Relaxed point defects in NiPtSi2 (Pmc21)

Each is one defect in a periodic cell, named by the atoms that it adds and removes. Nearby atoms may have rearranged, and its site needn't be the most stable one. Unless it was free, the lattice is the bulk crystal's, which may come from another functional.

One interstitial H atom (HNi4Pt4Si8), relaxed in r2SCAN with the lattice free:
17
Lattice="0.0645 0.037 10.8626 3.3862 -0.0398 -16.273 -0.07 5.7659 -16.2736" pbc="T T T"
Si 3.361 3.86 -20.772
Si 1.733 4.932 -17.267
Ni 3.37 0.202 -16.326
H 0.703 5.571 -14.976
Pt 1.724 3.258 -13.533
Ni 0.007 5.499 -13.53
Si 1.701 4.901 -11.81
Pt 1.658 2.445 -10.826
Si -0.028 3.988 -9.877
Si 1.871 0.948 -8.998
Pt 1.777 3.308 -8.112
Ni 0.047 5.487 -8.095
Pt 1.762 2.505 -5.389
Si 1.753 0.867 -3.661
Si 0.055 1.808 -1.741
Si 0.074 1.836 3.702
Ni 0.064 0.316 5.464
